Relaxed structures: I41/amd Sn(110) on P6/mmm YCu5(11-21)

3 cells of Sn(110) on 1 of YCu5(11-21), with [1-1-3] along [1-213]; the film is strained by +4.8% and −1.1% in the plane and −1.4% along its normal. The learned potential PET-MAD placed the film on the substrate, for up to three pairs of terminations. DFT then relaxed up to 6 Å on each side of the interface, with the rest of the substrate held and the rest of the film rigid, and the same atoms of each slab alone.

The interface (30 Cu, 18 Sn and 6 Y atoms), relaxed in r2SCAN+rVV10:
54
Lattice="6.4055 0 0 -0.5631 6.3807 0 0 0 38.4" pbc="T T F"
Cu 2.889 3.22 7.589
Cu 1.847 1.27 8.429
Y 4.988 1.296 8.438
Cu 0.621 3.42 8.374
Cu 4.739 4.427 8.429
Cu 2.49 5.461 8.376
Cu 0.277 5.611 9.417
Y 2.551 3.531 10.448
Cu 2.8 0.347 10.483
Cu 0.55 1.415 10.499
Cu 5.744 3.562 10.484
Cu 4.482 5.71 10.498
Cu 4.729 1.536 11.521
Cu 2.509 1.603 12.58
Cu 0.285 2.665 12.586
Cu 4.467 3.742 12.581
Y 0.018 5.851 12.564
Cu 3.21 5.861 12.585
Cu 2.229 3.824 13.618
Cu 1.258 1.783 14.679
Y 4.447 1.787 14.687
Cu 0.002 3.907 14.703
Cu 4.172 4.967 14.674
Cu 1.944 6.029 14.706
Cu -0.294 6.119 15.738
Cu -0.03 1.981 16.748
Cu 2.184 0.91 16.809
Y 1.93 4.071 16.839
Cu 5.101 4.098 16.803
Cu 3.846 6.204 16.753
Cu 4.149 2.025 17.782
Y 5.842 6.37 18.788
Cu 6.121 3.166 18.888
Cu 2.61 6.319 18.893
Cu 1.976 2.115 19.008
Cu 3.87 4.182 19.001
Sn 1.561 4.349 20.328
Sn 4.311 1.891 20.545
Sn 4.884 4.895 21.389
Sn 1.537 1.063 21.474
Sn 6.053 2.737 23.121
Sn 2.462 5.372 23.099
Sn 4.528 0.893 24.825
Sn 2.293 2.966 24.88
Sn -0.14 5.247 24.899
Sn 0.225 1.9 26.906
Sn 4.307 4.027 26.906
Sn 1.985 6.154 26.906
Sn 3.429 1.9 29.009
Sn 1.106 4.027 29.009
Sn 5.189 6.153 29.009
Sn 1.381 0.842 30.916
Sn 5.464 2.969 30.916
Sn 3.141 5.096 30.916

The slab of P6/mmm YCu5(11-21) alone (30 Cu and 6 Y atoms), relaxed in r2SCAN+rVV10:
36
Lattice="6.4055 0 0 -0.5631 6.3807 0 0 0 25.6" pbc="T T F"
Cu 2.889 3.22 7.153
Cu 0.621 3.42 7.939
Cu 2.49 5.461 7.941
Cu 1.847 1.27 7.994
Y 4.988 1.296 8.003
Cu 4.739 4.427 7.993
Cu 0.277 5.611 8.981
Cu 2.8 0.347 10.047
Y 2.551 3.531 10.012
Cu 5.744 3.562 10.048
Cu 0.55 1.415 10.063
Cu 4.482 5.71 10.062
Cu 4.729 1.536 11.085
Cu 2.509 1.603 12.144
Cu 4.467 3.742 12.145
Y 0.018 5.851 12.128
Cu 3.21 5.861 12.149
Cu 0.285 2.665 12.15
Cu 2.229 3.824 13.182
Cu 1.26 1.79 14.255
Y 4.447 1.795 14.255
Cu -0.007 3.905 14.254
Cu 4.17 4.968 14.255
Cu 1.953 6.046 14.253
Cu -0.268 6.111 15.308
Cu -0.024 1.935 16.34
Cu 3.914 6.236 16.338
Cu 2.221 0.903 16.372
Y 1.935 4.095 16.354
Cu 5.137 4.089 16.372
Cu 4.204 2.016 17.454
Y -0.501 6.321 18.35
Cu -0.208 3.246 18.378
Cu 2.591 6.301 18.377
Cu 1.999 2.213 18.453
Cu 3.812 4.191 18.456

The strained slab of I41/amd Sn(110) alone (18 Sn atoms), relaxed in r2SCAN+rVV10:
18
Lattice="6.4055 0 0 -0.5631 6.3807 0 0 0 24" pbc="T T F"
Sn 3.682 1.196 6.963
Sn 1.363 3.324 6.976
Sn 5.447 5.452 6.976
Sn 1.291 0.715 8.833
Sn 5.366 2.834 8.829
Sn 3.05 4.969 8.831
Sn 4.742 0.42 11.025
Sn 2.419 2.548 11.024
Sn 0.095 4.672 11.023
Sn 0.184 1.832 13.012
Sn 4.267 3.959 13.012
Sn 1.944 6.086 13.012
Sn 3.388 1.832 15.115
Sn 1.065 3.959 15.115
Sn 5.148 6.085 15.115
Sn 1.34 0.774 17.023
Sn 5.423 2.901 17.023
Sn 3.1 5.028 17.023

The interface (30 Cu, 18 Sn and 6 Y atoms), relaxed in r2SCAN+rVV10:
54
Lattice="6.4055 0 0 -0.5631 6.3807 0 0 0 35.84" pbc="T T F"
Cu 3.158 1.142 6.514
Cu 4.984 3.135 6.515
Cu 0.778 2.096 6.597
Y 0.515 5.394 6.624
Cu 3.824 5.424 6.598
Cu 2.779 3.321 7.529
Y 5.054 1.238 8.614
Cu 1.845 1.26 8.608
Cu 0.594 3.406 8.637
Cu 4.751 4.434 8.607
Cu 2.503 5.491 8.639
Cu 0.273 5.616 9.661
Cu 2.798 0.372 10.719
Cu 0.577 1.442 10.722
Y 2.528 3.552 10.708
Cu 5.715 3.559 10.718
Cu 4.458 5.679 10.722
Cu 4.74 1.525 11.757
Cu 2.5 1.603 12.823
Cu 0.264 2.688 12.829
Cu 4.449 3.746 12.797
Cu 3.205 5.87 12.823
Y -0.023 5.876 12.868
Cu 2.223 3.819 13.87
Cu 1.2 1.797 14.914
Cu 4.189 4.949 14.919
Cu 1.974 6.009 14.931
Y 4.434 1.88 14.96
Cu 0.048 3.933 14.996
Cu -0.271 6.13 15.968
Cu 2.253 0.968 16.887
Cu 3.896 6.273 16.912
Cu -0.048 1.898 17.136
Cu 5.052 4.078 17.08
Y 1.938 4.128 17.181
Cu 4.092 1.983 18.164
Sn 1.779 1.209 19.331
Sn 6.071 3.42 19.41
Sn 3.994 5.647 19.367
Sn 4.035 2.206 21.207
Sn 1.894 4.434 21.244
Sn 0.079 0.082 21.504
Sn 3.217 0.125 23.385
Sn 0.907 2.33 23.362
Sn 4.955 4.333 23.41
Sn 5.264 1.178 25.399
Sn 2.941 3.304 25.399
Sn 0.619 5.431 25.399
Sn 2.063 1.177 27.502
Sn -0.26 3.304 27.502
Sn 3.823 5.431 27.502
Sn 0.015 0.12 29.41
Sn 4.098 2.247 29.41
Sn 1.775 4.374 29.41

The slab of P6/mmm YCu5(11-21) alone (30 Cu and 6 Y atoms), relaxed in r2SCAN+rVV10:
36
Lattice="6.4055 0 0 -0.5631 6.3807 0 0 0 25.6" pbc="T T F"
Cu 3.158 1.142 7.157
Cu 0.778 2.096 7.24
Cu 4.984 3.135 7.159
Cu 3.824 5.424 7.241
Y 0.515 5.394 7.268
Cu 2.779 3.321 8.173
Y 5.054 1.238 9.258
Cu 1.845 1.26 9.251
Cu 0.594 3.406 9.28
Cu 4.751 4.434 9.25
Cu 2.503 5.491 9.282
Cu 0.273 5.616 10.304
Cu 2.798 0.372 11.363
Cu 0.577 1.442 11.365
Y 2.528 3.552 11.351
Cu 5.715 3.559 11.361
Cu 4.458 5.679 11.365
Cu 4.74 1.525 12.401
Cu 2.513 1.604 13.474
Cu 0.278 2.673 13.466
Cu 4.466 3.736 13.474
Y -0.013 5.877 13.471
Cu 3.205 5.868 13.466
Cu 2.246 3.808 14.524
Cu 1.232 1.791 15.577
Y 4.432 1.807 15.63
Cu 0.021 3.937 15.55
Cu 4.166 4.994 15.578
Cu 1.922 6.013 15.551
Cu -0.271 6.112 16.65
Cu 2.236 0.92 17.619
Y 1.977 4.053 17.616
Cu 5.122 4.071 17.619
Cu -0.046 1.912 17.692
Cu 3.932 6.256 17.692
Cu 4.087 2.121 18.465
